Relaxed surfaces of W10Ti4Bi2KRb (P4mm)

Miller indices refer to the conventional cell with roughly a = 4.5 Å, c = 18.8 Å. A slab's termination, or an adsorbate's site, needn't be the most stable one. Unless it was free, the lattice is the bulk crystal's, which may come from another functional.

A (001) slab (2 Bi, 1 K, 1 Rb, 4 Ti and 10 W atoms), relaxed in r2SCAN+rVV10 with the first 10 atoms held:
18
Lattice="4.4947 0 0 0 4.4947 0 0 0 31.9303" pbc="T T F"
W 0 0 12.986
W 2.247 2.247 12.964
W 2.247 0 14.531
W 0 2.247 14.531
W 0 0 16.12
W 2.247 2.247 16.099
W 2.247 0 17.687
W 0 2.247 17.687
W 2.247 2.247 19.235
W 0 0 19.253
Rb 0 0 7.854
Bi 2.247 2.247 9.637
Ti 2.247 0 11.447
Ti 0 2.247 11.447
Ti 2.247 0 20.77
Ti 0 2.247 20.77
Bi 0 0 22.596
K 2.247 2.247 24.097

A (101) slab (6 Bi, 3 K, 3 Rb, 12 Ti and 30 W atoms), relaxed in r2SCAN+rVV10 with the first 20 atoms held:
54
Lattice="4.4947 0 0 0 19.3194 0 0 0 28.995" pbc="T T F"
Ti 0 2.959 12.302
Ti 2.247 12.698 12.321
W 0 14.191 12.678
W 2.247 15.694 13.038
K 2.247 6.087 13.051
W 0 17.239 13.408
W 2.247 18.763 13.772
W 0 0.967 14.137
Bi 2.247 10.404 14.083
Ti 2.247 2.436 14.488
Ti 0 12.175 14.507
Bi 0 4.228 14.917
W 2.247 13.647 14.859
W 0 15.171 15.224
W 2.247 16.695 15.588
Rb 0 8.248 15.878
W 0 18.24 15.958
W 2.247 0.426 16.318
Ti 0 1.913 16.674
Ti 2.247 11.652 16.693
K 2.247 19.056 6.151
Ti 2.247 14.189 7.86
W 0 15.521 8.387
W 2.247 16.859 8.817
W 0 18.341 9.063
W 2.247 0.465 9.548
Bi 2.247 11.768 9.48
W 0 1.869 9.811
Ti 0 13.329 10.049
Ti 2.247 3.346 10.144
Bi 0 5.03 10.19
W 2.247 14.751 10.47
W 0 16.247 10.896
Rb 0 9.334 11.07
W 2.247 17.771 11.258
W 0 19.294 11.633
W 2.247 1.484 11.991
W 0 13.135 17.006
W 2.247 14.642 17.362
W 0 16.166 17.738
K 2.247 4.971 17.784
W 2.247 17.688 18.1
W 0 19.184 18.527
Bi 2.247 9.602 18.821
Ti 0 11.27 18.848
Ti 2.247 1.282 18.954
W 2.247 12.748 19.184
W 0 14.153 19.447
Bi 0 2.851 19.517
W 2.247 15.599 19.928
W 0 17.077 20.182
W 2.247 18.417 20.611
Ti 0 0.428 21.138
Rb 0 14.799 22.971

A (100) slab (6 Bi, 3 K, 3 Rb, 12 Ti and 30 W atoms), relaxed in r2SCAN+rVV10 with the first 18 atoms held:
54
Lattice="4.4947 0 0 0 18.7893 0 0 0 27.1367" pbc="T T F"
W 0 0.011 12.445
W 2.247 1.578 12.445
W 0 3.145 12.445
Ti 2.247 4.655 12.445
Bi 0 6.497 12.445
Rb 0 10.631 12.445
Ti 2.247 14.132 12.445
W 0 15.667 12.445
W 2.247 17.212 12.445
W 0 1.578 14.692
W 2.247 3.126 14.692
Ti 0 4.655 14.692
K 2.247 7.872 14.692
Bi 2.247 12.31 14.692
Ti 0 14.132 14.692
W 2.247 15.645 14.692
W 0 17.212 14.692
W 2.247 18.779 14.692
Rb 0 11.183 7.237
Bi 0 6.046 7.436
Ti 2.247 4.448 7.929
Ti 2.247 14.462 7.865
W 0 0.023 7.998
W 0 2.972 8.009
W 0 15.871 8.006
W 2.247 1.536 8.095
W 2.247 17.3 8.084
K 2.247 7.683 9.779
Bi 2.247 12.371 9.978
Ti 0 4.673 10.076
Ti 0 14.176 10.109
W 2.247 0.009 10.229
W 0 1.578 10.231
W 2.247 3.142 10.214
W 2.247 15.673 10.196
W 0 17.235 10.226
W 2.247 1.556 16.91
W 0 3.116 16.938
W 0 15.652 16.922
W 2.247 17.214 16.903
W 0 18.782 16.906
Ti 2.247 4.612 17.034
Ti 2.247 14.114 17.065
Bi 0 6.435 17.168
Rb 0 10.853 17.426
W 0 17.26 19.04
W 0 1.493 19.05
W 2.247 2.925 19.131
W 2.247 15.825 19.128
W 2.247 18.773 19.139
Ti 0 14.347 19.201
Ti 0 4.324 19.266
Bi 2.247 12.789 19.74
K 2.247 7.253 19.893

A (211) slab (12 Bi, 6 K, 6 Rb, 24 Ti and 60 W atoms), relaxed in r2SCAN+rVV10 with the first 40 atoms held:
108
Lattice="10.0504 0 0 -4.0201 18.8965 0 0 0 27.8833" pbc="T T F"
W -3.015 16.537 11.776
Ti -1.005 5.487 11.947
Ti 2.01 15.016 11.939
W 4.02 3.96 12.111
W 9.045 2.424 12.275
K 7.035 11.818 12.281
W 4.02 0.844 12.444
W 5.025 18.183 12.611
Bi 7.035 7.404 12.753
W 0 16.625 12.777
Ti 2.01 5.593 12.947
Ti 5.025 15.123 12.938
W 7.035 4.089 13.108
Bi 0 13.291 13.134
W 2.01 2.53 13.274
W 7.035 0.972 13.441
Rb 0 9.181 13.574
W -2.01 18.29 13.61
W 3.015 16.75 13.775
Ti 5.025 5.7 13.946
Ti -2.01 15.23 13.937
W 0 4.174 14.109
W 5.025 2.637 14.274
K 3.015 12.032 14.279
W 0 1.058 14.443
W 1.005 18.397 14.609
Bi 3.015 7.618 14.752
W 6.03 16.839 14.776
Ti 8.04 5.807 14.945
Ti 1.005 15.337 14.937
W 3.015 4.303 15.106
Bi 6.03 13.505 15.133
W 8.04 2.744 15.273
W 3.015 1.186 15.44
Rb 6.03 9.395 15.572
W 4.02 18.503 15.609
W -1.005 16.964 15.773
Ti 1.005 5.914 15.945
Ti 4.02 15.444 15.936
W 6.03 4.388 16.108
K 9.532 0.226 6.153
Ti 7.151 4.528 7.891
W 2.124 3.04 8.228
Bi 4.974 6.334 8.172
W 6.987 1.907 8.481
Bi -1.977 13.408 8.538
W 2.189 0.413 8.551
Ti 0.014 4.767 8.821
W 2.943 17.805 8.82
Rb 7.993 8.355 8.884
Ti 2.943 15.083 8.886
W -1.946 16.539 8.887
W 5.058 3.48 9.145
W 0.028 2.03 9.337
W 4.955 0.509 9.394
K 0.951 11.974 9.69
W 6.067 17.914 9.672
Ti 3.045 5.125 9.845
Ti 6.154 14.937 9.813
W 0.992 16.433 9.82
W 8.046 3.693 10.126
W 3.036 2.166 10.372
W 8.039 0.612 10.469
Bi 0.971 6.971 10.521
W -0.993 17.991 10.698
Ti 6.018 5.359 10.823
Ti -1.01 14.91 10.817
W 4.03 16.436 10.772
Bi 4.049 13.242 10.876
W 1.006 3.843 11.086
Rb 4.042 8.792 11.073
W 6.028 2.3 11.33
W 0.992 0.741 11.473
W 2.008 18.075 11.661
W 1.007 2.852 16.223
W 6.043 1.287 16.41
W -3.014 18.627 16.555
K -1.015 12.424 16.706
W 2.01 17.082 16.798
Bi -1.043 7.67 17.012
W 9.036 4.491 17.115
Ti 4.018 6.015 17.067
Ti -3.001 15.578 17.057
W 4.01 2.93 17.183
W 9.047 1.417 17.414
Bi 2.046 13.94 17.367
W -0.019 18.759 17.51
W 5.019 17.23 17.759
Ti -0.021 15.806 18.048
W 2.028 4.488 18.065
Ti 6.902 5.985 18.071
W 7.001 3.005 18.211
Rb 2.042 9.239 18.28
W 7.008 0 18.547
W 2.082 1.515 18.49
W -2.042 17.446 18.738
K 5.105 12.86 18.828
W 4.966 4.372 19.003
Ti 0.089 5.853 18.989
W 0.082 3.117 19.062
Ti 2.998 16.163 19.068
W 4.843 1.612 19.336
W 0.039 0.121 19.404
Bi 4.943 7.408 19.436
Bi -1.959 14.582 19.7
W 0.888 17.883 19.656
Ti 5.92 16.404 20
Rb 7.555 1.847 21.91

A (102) slab (6 Bi, 3 K, 3 Rb, 12 Ti and 30 W atoms), relaxed in r2SCAN+rVV10 with the first 30 atoms held:
54
Lattice="4.4947 0 0 0 20.829 0 0 0 31.6366" pbc="T T F"
Ti 0 9.838 12.79
W 0 15.02 12.778
Ti 0 20.179 12.755
Rb 0 5.71 13.307
W 2.247 11.203 13.444
W 2.247 16.433 13.454
K 2.247 2.251 14.143
W 0 12.617 14.12
W 0 17.846 14.131
Ti 2.247 8.868 14.818
W 2.247 14.031 14.796
Ti 2.247 19.209 14.782
W 0 10.253 15.48
W 0 15.463 15.482
Bi 0 0.042 15.578
Bi 2.247 6.255 16.059
W 2.247 11.647 16.147
W 2.247 16.86 16.15
Ti 0 7.898 16.845
W 0 13.08 16.833
Ti 0 18.239 16.81
Rb 0 3.77 17.361
W 2.247 9.263 17.498
W 2.247 14.493 17.509
K 2.247 0.312 18.198
W 0 10.677 18.174
W 0 15.907 18.185
Ti 2.247 17.269 18.837
Ti 2.247 6.928 18.872
W 2.247 12.091 18.851
Bi 2.247 10.963 7.625
Rb 0 8.233 8.832
Ti 0 12.099 8.799
W 2.247 13.382 9.522
W 0 14.634 10.231
Ti 2.247 10.933 10.613
W 2.247 16.057 10.813
W 0 12.224 11.426
W 0 17.402 11.556
Bi 2.247 8.324 11.939
W 2.247 13.614 12.125
W 2.247 18.733 12.153
W 0 8.378 19.478
W 0 13.496 19.504
Bi 0 18.793 19.695
W 2.247 9.709 20.074
W 2.247 14.887 20.204
W 0 11.054 20.816
Ti 0 16.176 21.012
W 2.247 12.478 21.399
W 0 13.731 22.107
K 2.247 18.707 22.651
Ti 2.247 15.011 22.834
Bi 0 16.178 23.987

A (111) slab (8 Bi, 4 K, 4 Rb, 16 Ti and 40 W atoms), relaxed in r2SCAN+rVV10 with the first 24 atoms held:
72
Lattice="6.3564 0 0 3.1782 19.0562 0 0 0 27.9746" pbc="T T F"
W 3.178 14.917 11.924
W 6.356 14.896 11.92
W 3.178 18.007 12.446
W 6.356 17.986 12.443
W 3.178 2.022 12.966
W 6.356 2.041 12.969
Ti 4.767 13.139 13.234
Ti 7.946 13.139 13.234
Bi 6.356 5.346 13.528
W 4.767 16.176 13.748
W 7.946 16.176 13.748
K 3.178 6.701 13.757
Rb 6.356 9.422 14.217
W 1.589 0.231 14.274
W 4.767 0.231 14.274
Bi 3.178 11.078 14.498
Ti 1.589 3.265 14.788
Ti 4.767 3.265 14.788
W 3.178 14.366 15.054
W 6.356 14.387 15.057
W 3.178 17.456 15.576
W 6.356 17.477 15.58
W 3.178 1.511 16.103
W 6.356 1.492 16.099
Rb 6.356 13.661 6.049
Bi 3.178 12.842 7.667
W 1.603 1.13 8.157
W 4.753 1.13 8.157
Ti 1.505 3.753 8.244
Ti 4.852 3.753 8.244
W 3.178 15.58 8.932
W 6.356 15.834 8.922
W 3.178 18.476 9.268
W 6.356 18.497 9.318
W 3.178 2.462 9.824
Bi 3.178 5.559 9.848
W 6.356 2.433 9.859
Ti 4.704 13.788 9.916
Ti 8.009 13.788 9.916
K 6.356 6.896 10.007
Rb 3.178 10.214 10.403
W 4.761 16.729 10.673
W 7.952 16.729 10.673
W 1.591 0.732 11.189
W 4.766 0.732 11.189
Bi 6.356 11.794 11.236
Ti 1.59 3.797 11.608
Ti 4.767 3.797 11.608
Ti 4.768 12.601 16.417
Ti 7.945 12.601 16.417
Bi 3.178 4.632 16.785
W 4.769 15.676 16.832
W 7.944 15.676 16.832
K 6.356 5.926 17.414
W 4.761 18.737 17.352
W 7.952 18.737 17.352
Ti 1.532 2.618 18.108
Ti 4.825 2.618 18.108
Rb 3.178 9.18 18.104
Bi 6.356 10.854 18.173
W 6.356 13.946 18.198
W 3.178 13.979 18.162
W 6.356 16.967 18.702
W 3.178 16.991 18.753
W 3.178 0.58 19.107
W 6.356 0.846 19.088
Ti 4.681 12.649 19.766
Ti 8.032 12.649 19.766
W 4.781 15.281 19.862
W 7.932 15.281 19.862
Bi 6.356 3.622 20.323
K 3.178 3.036 21.71

A (201) slab (10 Bi, 5 K, 5 Rb, 20 Ti and 50 W atoms), relaxed in r2SCAN+rVV10 with the first 32 atoms held:
90
Lattice="4.4947 0 0 0 37.8465 0 0 0 26.8939" pbc="T T F"
W 0 18.134 11.479
W 2.247 37.036 11.477
W 0 0.766 11.665
W 2.247 19.689 11.665
W 2.247 2.303 11.849
W 0 21.245 11.851
Ti 0 3.822 12.031
Ti 2.247 22.745 12.031
Bi 0 24.574 12.25
K 2.247 7.015 12.413
Rb 0 28.678 12.741
Bi 2.247 11.423 12.94
Ti 0 13.231 13.156
Ti 2.247 32.154 13.156
W 2.247 14.734 13.336
W 0 33.678 13.339
W 0 16.29 13.522
W 2.247 35.213 13.522
W 2.247 17.846 13.708
W 0 36.79 13.711
W 2.247 0.499 13.897
W 0 19.423 13.897
W 0 2.055 14.083
W 2.247 20.96 14.081
Ti 2.247 3.555 14.262
Ti 0 22.478 14.262
Bi 0 5.384 14.481
K 2.247 25.672 14.644
Rb 0 9.488 14.972
Bi 2.247 30.079 15.171
Ti 2.247 12.964 15.388
Ti 0 31.887 15.388
K 2.247 37.659 6.256
Rb 0 29.986 7.629
Bi 2.247 12.573 7.959
Ti 2.247 33.061 8.59
Ti 0 14.004 8.713
W 0 34.429 8.917
W 2.247 15.472 8.954
W 0 16.89 9.201
W 2.247 35.824 9.18
W 0 37.339 9.242
W 2.247 18.418 9.281
W 2.247 0.992 9.543
W 0 19.918 9.547
K 2.247 25.836 9.624
W 0 2.422 9.651
Bi 0 5.614 9.681
W 2.247 21.357 9.677
Ti 0 22.78 9.737
Ti 2.247 3.942 9.809
Rb 0 10.201 9.812
Bi 2.247 30.779 10.505
Ti 2.247 13.51 10.81
Ti 0 32.491 10.864
W 0 15.033 11.124
W 2.247 33.952 11.097
W 2.247 16.578 11.321
W 0 35.495 11.318
W 0 14.488 15.525
W 2.247 33.398 15.538
W 2.247 16.028 15.719
W 0 34.946 15.719
W 0 17.582 15.912
W 2.247 36.496 15.908
W 0 0.206 16.092
W 2.247 19.136 16.096
W 2.247 1.754 16.293
W 0 20.684 16.319
Ti 0 3.269 16.609
Ti 2.247 22.161 16.562
Bi 0 23.844 16.9
K 2.247 6.302 17.534
Ti 0 12.832 17.551
Ti 2.247 31.854 17.647
W 2.247 14.339 17.721
Rb 0 28.487 17.737
W 0 33.277 17.723
Bi 2.247 11.189 17.751
W 0 15.783 17.831
W 2.247 34.716 17.843
W 2.247 17.29 18.115
W 0 36.211 18.117
W 0 18.801 18.22
W 2.247 37.733 18.202
W 0 1.302 18.462
W 2.247 20.212 18.453
Ti 2.247 2.762 18.715
Ti 0 21.596 18.829
Bi 0 4.205 19.457

A (201) slab (10 Bi, 5 K, 5 Rb, 20 Ti and 50 W atoms), relaxed in r2SCAN+rVV10 with the first 32 atoms held:
90
Lattice="4.4947 0 0 0 37.8465 0 0 0 26.8577" pbc="T T F"
Ti 0 3.822 11.504
Ti 2.247 22.745 11.504
Bi 0 24.574 11.722
K 2.247 7.015 11.886
Rb 0 28.678 12.213
Bi 2.247 11.423 12.413
Ti 0 13.231 12.629
Ti 2.247 32.154 12.629
W 2.247 14.734 12.809
W 0 33.678 12.811
W 0 16.29 12.995
W 2.247 35.213 12.995
W 2.247 17.846 13.181
W 0 36.79 13.184
W 2.247 0.499 13.37
W 0 19.423 13.37
W 0 2.055 13.556
W 2.247 20.96 13.554
Ti 2.247 3.555 13.735
Ti 0 22.478 13.735
Bi 0 5.384 13.954
K 2.247 25.672 14.117
Rb 0 9.488 14.445
Bi 2.247 30.079 14.644
Ti 2.247 12.964 14.861
Ti 0 31.887 14.861
W 0 14.488 15.043
W 2.247 33.39 15.04
W 2.247 16.023 15.226
W 0 34.946 15.226
W 0 17.6 15.415
W 2.247 36.502 15.413
Bi 2.247 12.59 7.423
Ti 2.247 33.049 8.059
Ti 0 14.012 8.19
W 2.247 15.48 8.431
W 0 34.431 8.439
W 0 16.897 8.691
W 2.247 35.841 8.672
W 2.247 18.421 8.776
W 0 37.352 8.776
W 2.247 1.011 9.06
W 0 19.916 9.051
W 0 2.456 9.171
Bi 0 5.622 9.157
Rb 0 10.194 9.243
W 2.247 21.358 9.17
K 2.247 25.828 9.151
Ti 2.247 3.959 9.336
Ti 0 22.775 9.251
Bi 2.247 30.814 9.989
Ti 2.247 13.511 10.282
Ti 0 32.479 10.335
W 0 15.034 10.601
W 2.247 33.956 10.572
W 2.247 16.58 10.801
W 0 35.503 10.796
W 0 18.137 10.984
W 2.247 37.057 10.98
W 0 0.764 11.172
W 2.247 19.686 11.173
W 2.247 2.306 11.367
W 0 21.233 11.355
W 0 0.21 15.572
W 2.247 19.142 15.573
W 2.247 1.757 15.77
W 0 20.684 15.793
Ti 2.247 22.146 16.031
Ti 0 3.271 16.082
Bi 0 23.876 16.396
K 2.247 6.299 16.973
Ti 0 12.849 17.08
Bi 2.247 11.195 17.224
W 2.247 14.37 17.242
Ti 2.247 31.855 17.151
W 0 33.28 17.215
W 0 15.801 17.349
Rb 0 28.562 17.299
W 2.247 34.718 17.345
W 2.247 17.302 17.644
W 0 36.216 17.611
W 0 18.815 17.712
W 2.247 37.742 17.692
W 0 1.314 17.939
W 2.247 20.214 17.974
Ti 2.247 2.774 18.191
Ti 0 21.577 18.3
Bi 0 4.225 18.921
K 2.247 24.433 19.18
Rb 0 16.967 20.78

A (203) slab (12 Bi, 6 K, 6 Rb, 24 Ti and 60 W atoms), relaxed in r2SCAN+rVV10 with the first 68 atoms held:
108
Lattice="4.4947 0 0 0 39.9246 0 0 0 32.9742" pbc="T T F"
Ti 0 11.024 12.796
W 2.247 17.653 12.786
K 2.247 24.335 12.797
Ti 2.247 30.987 12.796
W 0 37.615 12.786
W 2.247 12.449 13.307
W 0 19.127 13.316
W 0 32.431 13.314
W 2.247 39.072 13.309
Rb 0 6.97 13.729
Ti 0 0.587 13.826
W 0 13.924 13.836
Ti 2.247 20.549 13.826
W 2.247 33.886 13.836
Bi 2.247 28.513 14.296
W 2.247 15.399 14.365
Bi 0 22.283 14.448
W 0 35.381 14.373
K 2.247 3.614 14.912
Ti 2.247 10.265 14.911
W 0 16.894 14.902
Ti 0 30.228 14.911
W 2.247 36.856 14.902
W 0 11.71 15.429
W 2.247 18.351 15.424
W 2.247 31.652 15.422
W 0 38.331 15.431
Rb 0 26.173 15.844
Ti 0 19.79 15.941
Ti 2.247 39.752 15.941
W 2.247 13.165 15.951
W 0 33.127 15.951
Bi 2.247 7.792 16.411
W 0 14.66 16.488
W 2.247 34.602 16.481
Bi 0 1.562 16.563
Ti 0 9.506 17.026
W 2.247 16.135 17.017
K 2.247 22.817 17.027
Ti 2.247 29.469 17.026
W 0 36.097 17.017
W 2.247 10.931 17.537
W 0 17.609 17.546
W 0 30.913 17.545
W 2.247 37.554 17.54
Rb 0 5.452 17.959
W 0 12.406 18.067
Ti 2.247 19.031 18.056
W 2.247 32.368 18.067
Ti 0 38.993 18.056
Bi 2.247 26.995 18.526
W 2.247 13.881 18.596
W 0 33.863 18.603
Bi 0 20.765 18.678
K 2.247 2.096 19.143
Ti 2.247 8.747 19.141
W 0 15.376 19.132
Ti 0 28.71 19.141
W 2.247 35.338 19.132
W 0 10.192 19.66
W 2.247 16.833 19.655
W 2.247 30.134 19.653
W 0 36.813 19.661
Rb 0 24.655 20.074
W 2.247 11.647 20.182
Ti 0 18.272 20.171
W 0 31.609 20.182
Ti 2.247 38.234 20.171
Bi 2.247 11.602 7.545
Ti 0 12.847 8.601
Rb 0 9.005 9.016
W 2.247 14.196 9.191
W 0 15.503 9.771
Bi 2.247 30.748 9.752
W 2.247 16.964 10.181
Ti 2.247 11.877 10.522
W 0 18.362 10.78
Ti 0 31.988 10.759
Rb 0 28.162 11.133
W 0 13.248 11.202
W 2.247 19.725 11.228
W 2.247 33.369 11.317
Ti 0 21.114 11.613
W 2.247 14.705 11.76
W 0 34.709 11.862
Bi 2.247 9.425 12.107
W 0 16.185 12.282
W 2.247 36.193 12.305
W 0 13.069 20.664
W 2.247 33.077 20.687
Bi 0 39.844 20.865
W 2.247 14.552 21.106
W 0 34.557 21.209
Ti 2.247 28.152 21.354
W 0 15.892 21.65
K 2.247 20.873 21.674
W 0 29.542 21.744
W 2.247 36.015 21.767
Ti 2.247 17.265 22.219
W 2.247 30.903 22.19
Ti 0 37.384 22.441
W 0 32.3 22.788
Bi 0 18.544 23.196
W 2.247 33.761 23.199
K 2.247 0.15 23.819
W 0 35.07 23.777
Ti 2.247 36.416 24.371
Bi 0 37.692 25.402
